Relaxed surfaces of RePt3 (R-3m)

Miller indices refer to the conventional cell with roughly a = 2.8 Å, c = 55.2 Å. A slab's termination, or an adsorbate's site, needn't be the most stable one. Unless it was free, the lattice is the bulk crystal's, which may come from another functional.

A (0001) slab (6 Pt and 2 Re atoms), relaxed in RPBE:
8
Lattice="2.8205 0 0 -1.4103 2.4427 0 0 0 30.3378" pbc="T T F"
Pt 0 0 7.261
Pt 1.41 0.814 9.635
Re 0 1.628 11.77
Pt 1.41 0.814 13.957
Pt 0 0 16.381
Re 0 1.628 18.568
Pt 0 0 20.702
Pt 1.41 0.814 23.076

A (0001) slab with CO added as an adsorbate (1 C, 1 O, 24 Pt and 8 Re atoms), relaxed in RPBE with the first 24 atoms held:
34
Lattice="5.6411 0 0 -2.8205 4.8853 0 0 0 30.3378" pbc="T T F"
Pt 0 0 6.011
Pt 2.821 0 6.011
Pt -1.41 2.443 6.011
Pt 1.41 2.443 6.011
Pt 1.41 0.814 8.385
Pt 4.231 0.814 8.385
Pt 0 3.257 8.385
Pt 2.821 3.257 8.385
Re 0 1.628 10.52
Re 2.821 1.628 10.52
Re -1.41 4.071 10.52
Re 1.41 4.071 10.52
Pt 1.41 0.814 12.707
Pt 4.231 0.814 12.707
Pt 0 3.257 12.707
Pt 2.821 3.257 12.707
Pt 0 0 15.131
Pt 2.821 0 15.131
Pt -1.41 2.443 15.131
Pt 1.41 2.443 15.131
Re 0 1.628 17.318
Re 2.821 1.628 17.318
Re -1.41 4.071 17.318
Re 1.41 4.071 17.318
Pt 1.418 2.446 19.457
Pt 4.225 2.446 19.457
Pt 0.001 4.885 19.454
Pt 2.822 4.876 19.457
Pt 2.824 3.252 21.786
Pt 1.387 0.825 21.902
Pt 4.261 0.825 21.903
Pt 0.003 3.222 21.903
C 0.005 4.88 23.198
O 0.003 4.881 24.39

A (0001) slab with CO added as an adsorbate (1 C, 1 O, 24 Pt and 8 Re atoms), relaxed in RPBE with the first 24 atoms held:
34
Lattice="5.6411 0 0 -2.8205 4.8853 0 0 0 30.3378" pbc="T T F"
Pt 0 0 6.011
Pt 2.821 0 6.011
Pt -1.41 2.443 6.011
Pt 1.41 2.443 6.011
Pt 1.41 0.814 8.385
Pt 4.231 0.814 8.385
Pt 0 3.257 8.385
Pt 2.821 3.257 8.385
Re 0 1.628 10.52
Re 2.821 1.628 10.52
Re -1.41 4.071 10.52
Re 1.41 4.071 10.52
Pt 1.41 0.814 12.707
Pt 4.231 0.814 12.707
Pt 0 3.257 12.707
Pt 2.821 3.257 12.707
Pt 0 0 15.131
Pt 2.821 0 15.131
Pt -1.41 2.443 15.131
Pt 1.41 2.443 15.131
Re 0 1.628 17.318
Re 2.821 1.628 17.318
Re -1.41 4.071 17.318
Re 1.41 4.071 17.318
Pt 2.82 0 19.461
Pt 1.414 2.445 19.456
Pt 4.227 2.445 19.456
Pt 2.82 4.881 19.456
Pt 2.823 3.255 21.797
Pt 1.44 0.796 21.908
Pt 4.204 0.796 21.907
Pt 0.002 3.288 21.907
C 0.001 1.627 23.211
O 0 1.628 24.404

A (0001) slab with CO added as an adsorbate (1 C, 1 O, 24 Pt and 8 Re atoms), relaxed in RPBE with the first 24 atoms held:
34
Lattice="5.6411 0 0 -2.8205 4.8853 0 0 0 30.3378" pbc="T T F"
Pt 0 0 6.011
Pt 2.821 0 6.011
Pt -1.41 2.443 6.011
Pt 1.41 2.443 6.011
Pt 1.41 0.814 8.385
Pt 4.231 0.814 8.385
Pt 0 3.257 8.385
Pt 2.821 3.257 8.385
Re 0 1.628 10.52
Re 2.821 1.628 10.52
Re -1.41 4.071 10.52
Re 1.41 4.071 10.52
Pt 1.41 0.814 12.707
Pt 4.231 0.814 12.707
Pt 0 3.257 12.707
Pt 2.821 3.257 12.707
Pt 0 0 15.131
Pt 2.821 0 15.131
Pt -1.41 2.443 15.131
Pt 1.41 2.443 15.131
Re 0 1.628 17.318
Re 2.821 1.628 17.318
Re -1.41 4.071 17.318
Re 1.41 4.071 17.318
Pt -1.41 2.443 19.448
Pt 0.011 0.007 19.465
Pt 2.809 0.007 19.465
Pt 1.41 2.43 19.466
Pt 4.232 0.819 21.806
Pt -0.003 3.255 21.806
Pt 2.825 3.255 21.806
Pt 1.411 0.815 21.992
C 1.409 0.813 23.863
O 1.408 0.812 25.018
